Relaxed structures from a DFT study of Mg on Si's site at the Frank partial of interstitial type in Si (Fd-3m)

They can include metastable forms and reference structures, such as a clean host or a free molecule. Learned potentials proposed many of the starting structures, and made any amorphous part.

The defect in the dipole's cell (MgSi623, charge -2), relaxed in r2SCAN:
624
Lattice="20.0514 -20.3168 -0.0005 20.2121 20.3168 -0.0013 0 0 15.3992" pbc="T T T"
Si 25.346 -12.396 0.018
Si 18.636 -9.756 0.021
Si 14.102 -9.143 0.01
Si 20.89 -9.01 0.037
Si 14.135 -6.752 0.045
Si 32.313 -4.029 0.003
Si 25.571 6.779 0.033
Si 18.812 9.018 0.035
Si 25.602 9.171 0
Si 21.063 9.766 0.014
Si 14.346 12.385 0.02
Si 25.368 -10.053 0.051
Si 27.654 -9.526 0.09
Si 27.657 -7.145 0.098
Si 20.928 -6.657 0.07
Si 29.912 -6.551 0.095
Si 23.212 -5.97 0.084
Si 16.369 -5.886 0.066
Si 29.98 -4.143 0.115
Si 23.271 -3.594 0.113
Si 16.393 -3.508 0.113
Si 25.571 -2.897 0.128
Si 11.811 -2.798 0.121
Si 18.671 -2.735 0.117
Mg 30.648 -0.119 0.113
Si 21.048 2.746 0.113
Si 27.914 2.864 0.112
Si 23.323 3.524 0.099
Si 16.459 3.604 0.131
Si 23.341 5.904 0.056
Si 16.504 5.978 0.092
Si 9.774 6.559 0.127
Si 18.784 6.667 0.07
Si 12.04 7.141 0.112
Si 12.041 9.522 0.091
Si 14.33 10.045 0.054
Si 25.624 -0.485 0.196
Si 18.727 -0.365 0.18
Si 21.004 0.375 0.17
Si 14.171 2.898 0.162
Si 9.753 4.164 0.175
Si 27.901 0.373 0.295
Si 14.183 0.481 0.277
Si 11.922 -0.288 0.427
Si 8.299 -1.335 1.48
Si 6.011 -1.137 1.607
Si 33.762 -1.131 1.707
Si 5.942 1.125 1.662
Si 33.758 1.143 1.724
Si 31.546 1.6 1.656
Si 3.83 1.953 1.749
Si 37.765 1.978 1.743
Si 22.078 18.349 1.741
Si 19.709 -19.146 1.759
Si 6.406 -4.769 1.844
Si 8.522 -3.631 1.846
Si 35.87 -1.944 1.797
Si 22.141 16.005 1.841
Si 19.927 19.157 1.765
Si 24.104 -16.064 1.877
Si 17.528 -15.995 1.851
Si 19.729 -15.205 1.865
Si 26.434 -13.253 1.943
Si 13.078 -13.147 1.888
Si 19.734 -12.872 1.905
Si 15.258 -12.195 1.903
Si 21.973 -12.146 1.922
Si 15.265 -9.842 1.933
Si 10.804 -9.555 1.898
Si 17.496 -9.002 1.95
Si 10.873 -7.184 1.892
Si 33.367 -4.796 1.944
Si 35.646 -4.248 1.887
Si 31.199 3.826 1.934
Si 6.351 4.738 1.901
Si 33.323 4.86 1.872
Si 28.832 7.22 1.889
Si 22.214 9.027 1.942
Si 28.9 9.592 1.894
Si 24.444 9.881 1.922
Si 17.717 12.151 1.92
Si 24.455 12.241 1.888
Si 19.954 12.88 1.899
Si 26.64 13.22 1.869
Si 19.946 15.213 1.86
Si 28.74 -10.443 2.02
Si 22.003 -9.81 1.959
Si 24.282 -9.184 1.978
Si 31.005 -7.489 2.013
Si 24.314 -6.819 2.008
Si 17.523 -6.641 1.986
Si 26.597 -6.205 2.026
Si 12.982 -6.009 1.974
Si 19.788 -5.876 1.999
Si 12.982 -3.579 2.035
Si 19.831 -3.513 2.034
Si 22.123 -2.789 2.042
Si 15.238 -2.724 2.046
Si 24.484 2.743 2.026
Si 19.893 3.528 2.034
Si 26.724 3.617 2.021
Si 19.928 5.891 1.997
Si 26.726 6.045 1.964
Si 13.11 6.207 2.04
Si 22.19 6.664 1.977
Si 15.393 6.821 2.014
Si 8.689 7.494 2.036
Si 15.42 9.182 1.981
Si 17.695 9.815 1.957
Si 10.954 10.446 2.016
Si 13.271 13.212 1.966
Si 26.656 -3.797 2.051
Si 28.939 -3.154 2.088
Si 22.18 -0.415 2.08
Si 24.467 0.346 2.108
Si 17.584 0.425 2.11
Si 17.606 2.799 2.056
Si 10.79 3.156 2.135
Si 13.07 3.801 2.077
Si 15.317 -0.332 2.172
Si 28.883 -0.708 2.381
Si 10.874 0.721 2.429
Si 8.819 -0.062 3.344
Si 30.914 0.134 3.343
Si 5.032 -1.929 3.554
Si 32.55 -1.574 3.62
Si 7.135 1.595 3.587
Si 34.722 1.95 3.643
Si 20.733 -18.345 3.693
Si 2.874 -1.161 3.659
Si 36.87 -1.141 3.712
Si 2.823 1.153 3.672
Si 36.858 1.173 3.711
Si 18.947 18.349 3.711
Si 20.81 -16.001 3.787
Si 23.03 -15.266 3.804
Si 16.455 -15.215 3.791
Si 23.065 -12.952 3.845
Si 16.414 -12.891 3.825
Si 18.63 -12.092 3.837
Si 11.947 -10.205 3.831
Si 9.723 -6.532 3.808
Si 5.199 -4.219 3.761
Si 9.747 -4.146 3.795
Si 32.262 -3.869 3.823
Si 7.435 3.88 3.824
Si 29.929 4.243 3.844
Si 34.503 4.242 3.785
Si 29.962 6.611 3.833
Si 32.102 7.753 3.815
Si 27.752 10.25 3.82
Si 21.07 12.109 3.827
Si 27.809 12.612 3.8
Si 23.285 12.916 3.809
Si 16.629 12.95 3.847
Si 23.242 15.239 3.771
Si 16.661 15.265 3.81
Si 18.877 16.005 3.788
Si 25.347 -12.395 3.868
Si 25.369 -10.052 3.902
Si 18.64 -9.75 3.872
Si 27.656 -9.524 3.941
Si 14.104 -9.14 3.862
Si 20.891 -9.008 3.888
Si 14.136 -6.749 3.897
Si 20.925 -6.657 3.922
Si 23.206 -5.972 3.935
Si 16.371 -5.885 3.915
Si 23.322 3.523 3.945
Si 23.34 5.904 3.904
Si 16.504 5.977 3.941
Si 18.783 6.667 3.919
Si 25.569 6.783 3.884
Si 18.812 9.018 3.884
Si 25.599 9.174 3.852
Si 12.041 9.522 3.939
Si 21.063 9.767 3.864
Si 14.333 10.032 3.912
Si 14.354 12.368 3.885
Si 27.66 -7.142 3.95
Si 29.926 -6.561 3.957
Si 29.95 -4.164 3.995
Si 23.26 -3.596 3.966
Si 16.394 -3.507 3.962
Si 25.55 -2.89 3.983
Si 11.811 -2.8 3.971
Si 18.674 -2.734 3.963
Si 18.737 -0.364 4.018
Si 21.019 0.374 4.002
Si 21.048 2.746 3.959
Si 27.898 2.847 3.952
Si 14.17 2.897 4.01
Si 16.458 3.603 3.978
Si 9.751 4.162 4.025
Si 9.773 6.558 3.976
Si 12.039 7.141 3.96
Si 25.554 -0.467 4.082
Si 14.182 0.479 4.124
Si 27.811 0.327 4.214
Si 11.921 -0.29 4.275
Si 8.293 -1.335 5.331
Si 31.387 1.362 5.345
Si 6.005 -1.137 5.46
Si 5.928 1.125 5.519
Si 33.675 1.155 5.506
Si 19.762 -19.147 5.64
Si 35.847 -1.946 5.623
Si 33.739 -1.108 5.555
Si 3.811 1.951 5.61
Si 37.839 1.989 5.641
Si 22.096 18.346 5.603
Si 19.952 19.157 5.631
Si 24.1 -16.066 5.728
Si 17.548 -15.985 5.713
Si 19.743 -15.2 5.722
Si 13.057 -13.191 5.735
Si 10.872 -7.181 5.746
Si 6.405 -4.768 5.696
Si 33.339 -4.737 5.748
Si 35.635 -4.248 5.728
Si 8.522 -3.63 5.697
Si 31.173 3.661 5.711
Si 33.288 4.797 5.711
Si 24.455 12.245 5.739
Si 26.641 13.221 5.722
Si 19.954 15.21 5.715
Si 22.148 16.003 5.695
Si 26.432 -13.255 5.794
Si 19.74 -12.868 5.759
Si 15.242 -12.217 5.753
Si 21.977 -12.145 5.774
Si 15.257 -9.858 5.785
Si 22.003 -9.809 5.81
Si 10.802 -9.551 5.756
Si 24.28 -9.185 5.829
Si 17.489 -9.011 5.801
Si 17.516 -6.648 5.837
Si 12.982 -6.008 5.826
Si 19.78 -5.882 5.85
Si 6.348 4.737 5.751
Si 19.926 5.891 5.845
Si 26.719 6.043 5.815
Si 22.188 6.664 5.825
Si 28.814 7.246 5.76
Si 22.213 9.028 5.791
Si 15.423 9.174 5.835
Si 28.89 9.61 5.756
Si 17.698 9.812 5.809
Si 24.442 9.886 5.772
Si 17.722 12.148 5.772
Si 19.958 12.877 5.752
Si 13.26 13.252 5.793
Si 28.739 -10.445 5.87
Si 31.006 -7.498 5.87
Si 24.309 -6.822 5.858
Si 26.59 -6.207 5.877
Si 26.632 -3.8 5.903
Si 12.982 -3.579 5.886
Si 19.82 -3.518 5.885
Si 28.908 -3.152 5.946
Si 22.108 -2.792 5.893
Si 15.239 -2.724 5.895
Si 22.137 -0.416 5.941
Si 24.469 2.741 5.878
Si 17.604 2.798 5.903
Si 19.889 3.527 5.88
Si 26.717 3.609 5.866
Si 13.071 3.8 5.926
Si 13.11 6.206 5.889
Si 15.395 6.815 5.866
Si 8.687 7.493 5.886
Si 10.957 10.439 5.868
Si 15.319 -0.332 6.017
Si 24.4 0.345 5.976
Si 17.586 0.423 5.952
Si 10.791 3.155 5.984
Si 28.825 -0.709 6.216
Si 10.879 0.72 6.278
Si 8.824 -0.062 7.19
Si 30.856 0.073 7.18
Si 5.035 -1.929 7.412
Si 7.143 1.596 7.431
Si 32.531 -1.589 7.466
Si 2.879 -1.161 7.523
Si 36.838 -1.143 7.548
Si 36.79 1.173 7.532
Si 34.637 1.946 7.462
Si 20.728 -18.347 7.588
Si 20.811 -16.002 7.647
Si 16.442 -15.222 7.642
Si 5.2 -4.219 7.614
Si 9.749 -4.144 7.645
Si 2.82 1.153 7.55
Si 29.94 4.179 7.649
Si 34.483 4.239 7.632
Si 23.243 15.238 7.626
Si 18.87 16.009 7.633
Si 18.925 18.354 7.555
Si 23.031 -15.267 7.659
Si 23.064 -12.953 7.698
Si 16.405 -12.899 7.675
Si 25.346 -12.397 7.72
Si 18.623 -12.098 7.687
Si 11.948 -10.219 7.68
Si 18.634 -9.756 7.723
Si 14.101 -9.146 7.713
Si 20.886 -9.013 7.738
Si 7.597 -7.7 7.657
Si 14.135 -6.754 7.748
Si 9.723 -6.528 7.661
Si 32.254 -3.881 7.668
Si 7.436 3.881 7.672
Si 29.973 6.566 7.66
Si 25.56 6.788 7.731
Si 32.098 7.734 7.662
Si 18.814 9.016 7.736
Si 25.596 9.177 7.7
Si 21.064 9.765 7.716
Si 27.747 10.258 7.681
Si 21.071 12.107 7.68
Si 14.348 12.389 7.715
Si 23.286 12.915 7.663
Si 16.627 12.953 7.693
Si 16.655 15.268 7.654
Si 25.367 -10.054 7.752
Si 27.654 -9.527 7.791
Si 27.655 -7.146 7.8
Si 20.918 -6.662 7.772
Si 29.92 -6.565 7.807
Si 23.197 -5.979 7.785
Si 16.368 -5.889 7.767
Si 29.938 -4.168 7.838
Si 23.243 -3.604 7.817
Si 16.391 -3.51 7.813
Si 25.526 -2.897 7.834
Si 11.813 -2.798 7.822
Si 18.668 -2.737 7.816
Si 21.036 2.746 7.809
Si 27.883 2.825 7.797
Si 23.306 3.527 7.792
Si 16.461 3.599 7.83
Si 23.333 5.906 7.755
Si 16.506 5.972 7.792
Si 9.774 6.559 7.826
Si 18.785 6.665 7.77
Si 12.041 7.139 7.81
Si 12.043 9.52 7.79
Si 14.33 10.046 7.751
Si 25.508 -0.476 7.93
Si 18.715 -0.367 7.872
Si 20.983 0.374 7.856
Si 14.172 2.897 7.86
Si 9.752 4.163 7.874
Si 27.759 0.302 8.047
Si 14.188 0.48 7.973
Si 11.927 -0.289 8.125
Si 31.37 1.357 9.143
Si 8.304 -1.334 9.18
Si 6.017 -1.136 9.31
Si 33.721 -1.117 9.405
Si 5.952 1.125 9.368
Si 33.648 1.145 9.361
Si 19.671 -19.146 9.503
Si 6.407 -4.766 9.548
Si 8.524 -3.629 9.548
Si 35.833 -1.946 9.47
Si 3.842 1.954 9.46
Si 37.712 1.971 9.512
Si 31.157 3.647 9.55
Si 22.139 16.006 9.544
Si 22.072 18.35 9.454
Si 19.919 19.158 9.484
Si 24.107 -16.062 9.58
Si 17.521 -16 9.567
Si 19.723 -15.211 9.574
Si 26.436 -13.253 9.644
Si 13.051 -13.205 9.587
Si 19.727 -12.877 9.61
Si 15.233 -12.226 9.603
Si 21.967 -12.152 9.625
Si 15.253 -9.864 9.636
Si 10.802 -9.556 9.602
Si 10.876 -7.185 9.594
Si 33.343 -4.749 9.589
Si 35.634 -4.25 9.575
Si 6.353 4.739 9.602
Si 33.276 4.78 9.567
Si 28.826 7.214 9.595
Si 22.213 9.026 9.644
Si 28.902 9.587 9.597
Si 24.443 9.882 9.625
Si 17.718 12.151 9.621
Si 24.456 12.241 9.591
Si 19.954 12.88 9.601
Si 13.262 13.243 9.637
Si 26.639 13.224 9.575
Si 19.945 15.213 9.564
Si 28.74 -10.444 9.72
Si 21.996 -9.817 9.66
Si 24.274 -9.192 9.679
Si 17.485 -9.016 9.652
Si 31.007 -7.5 9.718
Si 24.301 -6.83 9.707
Si 17.513 -6.653 9.688
Si 26.581 -6.218 9.727
Si 12.982 -6.007 9.676
Si 19.777 -5.885 9.701
Si 26.615 -3.815 9.748
Si 12.984 -3.578 9.737
Si 19.816 -3.522 9.738
Si 22.102 -2.796 9.747
Si 15.239 -2.723 9.746
Si 24.452 2.741 9.721
Si 19.892 3.527 9.736
Si 26.691 3.623 9.691
Si 19.927 5.89 9.699
Si 26.714 6.045 9.653
Si 13.111 6.205 9.739
Si 22.188 6.663 9.68
Si 15.395 6.817 9.711
Si 8.69 7.494 9.736
Si 15.422 9.178 9.675
Si 17.696 9.814 9.657
Si 10.957 10.438 9.717
Si 28.887 -3.171 9.785
Si 22.106 -0.42 9.787
Si 24.354 0.347 9.811
Si 17.585 0.424 9.812
Si 17.606 2.798 9.758
Si 10.792 3.156 9.834
Si 13.073 3.8 9.776
Si 15.319 -0.331 9.872
Si 28.779 -0.729 10.016
Si 10.884 0.721 10.128
Si 30.817 0.026 10.939
Si 8.831 -0.065 11.043
Si 5.035 -1.928 11.256
Si 32.507 -1.612 11.312
Si 7.154 1.596 11.285
Si 20.736 -18.346 11.404
Si 2.879 -1.161 11.362
Si 36.798 -1.147 11.414
Si 2.826 1.152 11.377
Si 36.654 1.164 11.432
Si 34.439 1.88 11.422
Si 18.895 18.357 11.411
Si 20.81 -16.003 11.492
Si 23.03 -15.266 11.507
Si 16.411 -15.248 11.496
Si 23.065 -12.952 11.546
Si 16.387 -12.919 11.527
Si 18.608 -12.109 11.538
Si 11.948 -10.22 11.527
Si 9.724 -6.53 11.507
Si 5.198 -4.218 11.463
Si 9.751 -4.146 11.494
Si 32.259 -3.904 11.506
Si 7.439 3.881 11.523
Si 29.928 4.167 11.492
Si 34.445 4.192 11.498
Si 29.979 6.554 11.509
Si 32.093 7.734 11.51
Si 27.753 10.247 11.519
Si 21.068 12.108 11.529
Si 27.814 12.609 11.5
Si 23.284 12.915 11.511
Si 16.623 12.954 11.543
Si 23.241 15.239 11.473
Si 16.648 15.271 11.507
Si 18.862 16.01 11.484
Si 25.347 -12.396 11.569
Si 25.368 -10.053 11.601
Si 18.628 -9.765 11.573
Si 27.655 -9.526 11.641
Si 14.099 -9.146 11.562
Si 20.882 -9.018 11.588
Si 27.659 -7.144 11.648
Si 14.135 -6.754 11.597
Si 20.917 -6.666 11.623
Si 23.198 -5.98 11.636
Si 16.367 -5.888 11.617
Si 27.853 2.854 11.613
Si 23.339 5.903 11.607
Si 16.504 5.978 11.642
Si 18.784 6.666 11.621
Si 25.568 6.778 11.583
Si 18.812 9.018 11.585
Si 25.602 9.17 11.551
Si 12.042 9.519 11.639
Si 21.062 9.766 11.565
Si 14.332 10.036 11.596
Si 14.349 12.373 11.558
Si 29.923 -6.569 11.655
Si 29.947 -4.172 11.672
Si 23.247 -3.606 11.669
Si 16.392 -3.509 11.664
Si 25.534 -2.898 11.683
Si 11.813 -2.798 11.671
Si 18.668 -2.736 11.668
Si 25.459 -0.483 11.749
Si 18.723 -0.366 11.732
Si 20.998 0.374 11.722
Si 21.044 2.745 11.665
Si 14.172 2.898 11.711
Si 23.318 3.523 11.651
Si 16.459 3.604 11.68
Si 9.755 4.163 11.724
Si 9.775 6.558 11.676
Si 12.041 7.139 11.66
Si 27.66 0.368 11.776
Si 14.186 0.481 11.826
Si 11.926 -0.288 11.976
Si 8.302 -1.337 13.029
Si 30.939 1.151 13.03
Si 6.014 -1.136 13.157
Si 5.945 1.125 13.213
Si 19.712 -19.15 13.318
Si 35.764 -1.933 13.329
Si 33.609 -1.174 13.319
Si 33.322 1.07 13.325
Si 3.832 1.952 13.3
Si 37.77 1.972 13.309
Si 22.081 18.346 13.294
Si 19.932 19.155 13.319
Si 24.105 -16.065 13.427
Si 17.53 -15.999 13.408
Si 19.729 -15.205 13.419
Si 10.801 -9.553 13.446
Si 10.875 -7.183 13.441
Si 6.407 -4.77 13.395
Si 33.345 -4.788 13.432
Si 35.623 -4.245 13.427
Si 8.524 -3.632 13.395
Si 31.078 3.532 13.405
Si 33.216 4.74 13.41
Si 33.238 7.086 13.433
Si 28.829 7.219 13.438
Si 28.901 9.589 13.442
Si 24.456 12.241 13.438
Si 19.952 12.881 13.45
Si 26.641 13.219 13.419
Si 19.944 15.214 13.412
Si 22.14 16.003 13.392
Si 26.434 -13.255 13.493
Si 19.735 -12.871 13.456
Si 15.216 -12.238 13.451
Si 21.975 -12.142 13.473
Si 15.248 -9.872 13.482
Si 22.008 -9.804 13.509
Si 24.29 -9.173 13.528
Si 17.481 -9.019 13.5
Si 17.514 -6.654 13.537
Si 12.981 -6.006 13.523
Si 6.352 4.737 13.451
Si 19.928 5.891 13.548
Si 26.726 6.037 13.509
Si 22.19 6.663 13.528
Si 22.214 9.026 13.492
Si 15.42 9.182 13.529
Si 17.695 9.815 13.507
Si 24.444 9.881 13.472
Si 17.717 12.151 13.47
Si 13.262 13.216 13.477
Si 28.738 -10.448 13.569
Si 31.002 -7.504 13.569
Si 24.328 -6.803 13.555
Si 26.618 -6.178 13.574
Si 19.779 -5.884 13.551
Si 26.694 -3.751 13.593
Si 12.983 -3.577 13.586
Si 19.821 -3.52 13.588
Si 28.996 -3.054 13.597
Si 22.11 -2.794 13.598
Si 15.239 -2.722 13.596
Si 28.904 -0.492 13.619
Si 24.48 2.741 13.581
Si 17.605 2.799 13.608
Si 19.892 3.527 13.586
Si 26.728 3.61 13.565
Si 13.072 3.801 13.627
Si 13.111 6.207 13.589
Si 15.394 6.821 13.564
Si 8.688 7.491 13.585
Si 10.954 10.436 13.566
Si 22.144 -0.418 13.654
Si 15.318 -0.331 13.723
Si 24.414 0.345 13.687
Si 17.584 0.425 13.664
Si 10.792 3.156 13.684
Si 10.88 0.721 13.978
Si 8.826 -0.064 14.891
Si 5.035 -1.93 15.103
Si 7.147 1.596 15.132
Si 34.551 1.921 15.137
Si 20.736 -18.346 15.243
Si 2.878 -1.162 15.208
Si 36.814 -1.148 15.239
Si 2.826 1.152 15.223
Si 36.731 1.168 15.203
Si 18.907 18.357 15.242
Si 20.811 -16.003 15.337
Si 16.419 -15.234 15.332
Si 5.199 -4.219 15.31
Si 9.749 -4.146 15.343
Si 32.523 -1.773 15.272
Si 34.453 4.22 15.318
Si 27.812 12.61 15.348
Si 23.241 15.238 15.321
Si 18.863 16.011 15.332
Si 23.031 -15.266 15.354
Si 23.065 -12.952 15.394
Si 16.398 -12.906 15.368
Si 18.618 -12.1 15.383
Si 11.948 -10.214 15.372
Si 9.723 -6.531 15.356
Si 7.438 3.881 15.372
Si 29.972 4.182 15.381
Si 29.982 6.567 15.351
Si 32.099 7.743 15.361
Si 27.755 10.247 15.367
Si 21.069 12.108 15.377
Si 23.284 12.915 15.359
Si 16.623 12.956 15.392
Si 16.647 15.271 15.354
